Relaxed surfaces of PtCs4N6 (I-42d)

Miller indices refer to the conventional cell with roughly a = 10.6 Å, c = 10.6 Å. A slab's termination, or an adsorbate's site, needn't be the most stable one. Unless it was free, the lattice is the bulk crystal's, which may come from another functional.

A (001) slab (24 Cs, 36 N and 6 Pt atoms), relaxed in r2SCAN+rVV10 with the first 30 atoms held:
66
Lattice="10.8139 0 0 0 10.8139 0 0 0 30.6006" pbc="T T F"
Cs 10.367 2.084 12.456
Cs 0.447 8.73 12.456
N 2.703 0.047 13.167
N 2.703 1.227 13.167
N 2.703 2.403 13.167
N 8.11 8.411 13.167
N 8.11 9.587 13.167
N 8.11 10.767 13.167
Cs 5.854 2.084 13.878
Cs 4.96 8.73 13.878
Pt 5.407 5.407 14.412
Cs 2.084 4.96 14.945
Cs 8.73 5.854 14.945
N 8.411 2.703 15.656
N 9.587 2.703 15.656
N 10.767 2.703 15.656
N 0.047 8.11 15.656
N 1.227 8.11 15.656
N 2.403 8.11 15.656
Cs 2.084 0.447 16.367
Cs 8.73 10.367 16.367
Pt 5.407 0 16.9
Cs 5.854 3.323 17.433
Cs 4.96 7.491 17.433
N 2.703 3.004 18.144
N 2.703 4.18 18.144
N 2.703 5.36 18.144
N 8.11 5.454 18.144
N 8.11 6.634 18.144
N 8.11 7.81 18.144
N 2.197 5.216 8.018
N 8.617 5.598 8.018
N 2.501 4.096 8.206
N 8.313 6.718 8.206
N 2.771 2.975 8.449
N 8.042 7.839 8.449
Cs 10.347 3.234 8.723
Cs 0.467 7.58 8.723
Cs 3.256 0.34 9.751
Cs 7.558 10.474 9.751
Pt 0 0 9.949
N 5.506 2.272 10.784
N 6.646 2.573 10.782
N 7.79 2.849 10.801
N 3.023 7.965 10.801
N 4.168 8.241 10.782
N 5.308 8.542 10.784
Cs 3.305 4.801 11.146
Cs 7.509 6.013 11.146
Pt 0 5.407 12.184
Cs 10.288 3.22 18.738
Cs 0.526 7.594 18.738
Pt 0 0 19.925
Cs 3.417 0.498 19.866
Cs 7.397 10.316 19.866
N 7.683 2.593 20.686
N 3.131 8.221 20.686
N 6.516 2.742 20.775
N 4.298 8.072 20.775
N 5.354 2.91 20.852
N 5.46 7.904 20.852
Cs 3.162 5.079 21.254
Cs 7.652 5.735 21.254
Pt 0 5.407 21.491
Cs 10.243 2.236 22.428
Cs 0.571 8.578 22.428

A (103) slab (32 Cs, 48 N and 8 Pt atoms), relaxed in r2SCAN+rVV10 with the first 36 atoms held:
88
Lattice="10.8139 0 0 5.407 16.9674 0 0 0 28.4825" pbc="T T F"
Cs 5.854 16.867 11.952
N 8.11 0.413 12.538
Pt 5.407 3.65 12.847
N 13.517 16.256 12.883
Cs 8.73 9.82 12.999
Cs 2.084 4.233 13.225
N 8.411 6.6 13.243
N 9.587 6.6 13.243
N 10.767 6.6 13.243
Cs 4.96 12.882 13.175
N 13.517 15.128 13.229
Cs 4.96 0.317 13.312
Cs 12.898 8.966 13.261
N 8.11 15.039 13.257
Cs 8.73 3.38 13.487
Pt 5.407 9.549 13.64
N 8.11 13.911 13.603
N 8.11 12.786 13.948
Cs 11.261 13.299 14.534
N 1.227 1.431 14.829
N 2.403 1.431 14.829
N 10.861 1.431 14.829
Cs 5.854 6.529 15.124
N 2.703 7.043 15.71
Pt 10.814 10.279 16.019
N 2.703 5.918 16.055
Cs 14.137 16.449 16.171
Cs 4.96 2.544 16.347
N 8.11 4.701 16.429
N 2.703 4.79 16.402
Cs 7.491 10.863 16.398
N 5.36 13.229 16.415
N 13.818 13.229 16.415
N 14.994 13.229 16.415
Cs 7.491 15.595 16.433
Cs 10.367 6.946 16.484
Cs 0.286 0.229 8.221
N 5.581 4.476 8.194
N 6.606 4.977 8.481
N 7.634 5.453 8.812
Cs 11.304 10.363 8.777
N 8.013 10.779 9.378
N 8.387 16.94 9.621
N 8.466 9.736 9.689
N 13.276 8.435 9.806
Pt 5.111 14.227 9.81
N 9.555 16.912 9.775
Cs 3.367 3.219 9.873
N 10.72 16.888 9.943
Cs 10.379 5.924 9.999
N 8.968 8.716 9.999
Cs 7.377 2.417 10.132
Cs 4.933 10.637 10.195
Cs 12.879 14.661 10.21
N 2.614 7.361 10.277
Cs 8.264 13.796 10.258
Pt 10.808 2.74 10.466
N 2.755 6.301 10.759
Cs 5.949 6.637 11.287
N 10.747 12.097 11.334
N 13.065 11.714 11.542
N 11.906 11.9 11.458
N 8.127 3.597 16.845
Cs 3.313 9.915 16.851
Pt 10.79 16.135 16.882
N 8.133 2.498 17.271
N 7.553 8.076 17.787
Cs 11.384 2.947 18.035
N 6.422 7.818 17.993
N 5.296 7.521 18.179
Cs 11.319 13.038 18.345
Pt 5.445 16.61 18.828
N 3.534 3.094 19.259
N 8.262 11.901 19.265
Pt 10.528 5.851 19.502
Cs 7.695 0.452 19.622
Cs 7.477 5.258 19.594
Cs 10.05 9.155 19.56
Cs 2.858 6.242 19.727
N 13.804 11.632 19.745
Cs 5.415 13.506 19.729
N 4.586 2.889 19.751
N 8.519 12.898 19.844
N 13.486 10.504 19.89
Cs 8.626 16.924 19.938
N 13.169 9.377 19.988
N 5.637 2.661 20.233
N 8.774 13.9 20.403

A (112) slab (24 Cs, 36 N and 6 Pt atoms), relaxed in r2SCAN+rVV10 with the first 24 atoms held:
66
Lattice="9.1238 0 0 0 15.2932 0 0 0 28.8942" pbc="T T F"
Cs 8.688 4.981 12.361
Cs 4.127 6.489 12.361
Cs 3.016 1.79 12.911
Cs 7.577 9.68 12.911
Pt 5.54 3.823 13.918
Pt 0.978 7.647 13.918
N 7.849 13.349 13.936
N 3.287 13.415 13.936
N 8.548 12.514 14.391
N 3.986 14.249 14.391
Cs 7.535 1.158 14.58
Cs 2.973 10.312 14.58
N 0.121 11.682 14.845
N 4.683 15.081 14.845
N 0.477 3.611 15.076
N 5.039 7.859 15.076
N 1.175 2.779 15.53
N 5.736 8.691 15.53
Cs 2.921 5.613 15.819
Cs 7.483 5.857 15.819
N 1.874 1.945 15.985
N 6.436 9.525 15.985
Cs 5.973 12.628 16.533
Cs 1.411 14.135 16.533
Cs 6.597 14.091 8.226
Cs 2.061 2.014 8.534
Cs 5.738 9.406 8.926
N 5.97 5.797 9.542
N 8.524 0.766 9.602
N 1.733 5.869 9.651
Pt 7.847 11.48 9.88
Pt 4.071 0.124 9.982
N 2.212 4.951 10.202
N 6.613 6.567 10.153
Cs 0.951 8.776 10.346
Cs 5.869 2.814 10.605
N 3.189 11.046 10.591
N 8.761 1.173 10.685
N 2.687 4.028 10.773
N 7.233 7.36 10.776
Cs 1.247 13.489 11.149
N 3.867 10.359 11.266
N 9 1.587 11.761
Cs 5.599 13.081 11.803
N 4.57 9.671 11.919
Cs 4.816 1.935 17.203
Cs 0.256 9.511 17.24
Pt 2.895 11.698 18.048
N 5.163 5.866 18.115
Pt 7.423 15.081 18.062
N 0.667 5.533 18.237
N 1.337 6.452 18.533
N 5.799 4.981 18.577
Cs 4.639 9.008 18.623
Cs 9.048 2.521 18.68
N 2.042 7.355 18.82
N 6.398 4.091 19.052
N 2.469 0.209 19.485
N 7.042 11.241 19.466
N 2.706 1.328 19.761
N 7.332 10.124 19.755
Cs 0.377 13.091 19.949
N 2.926 2.458 20.009
N 7.598 9.01 20.003
Cs 4.97 13.577 19.972
Cs 3.46 5.258 20.589
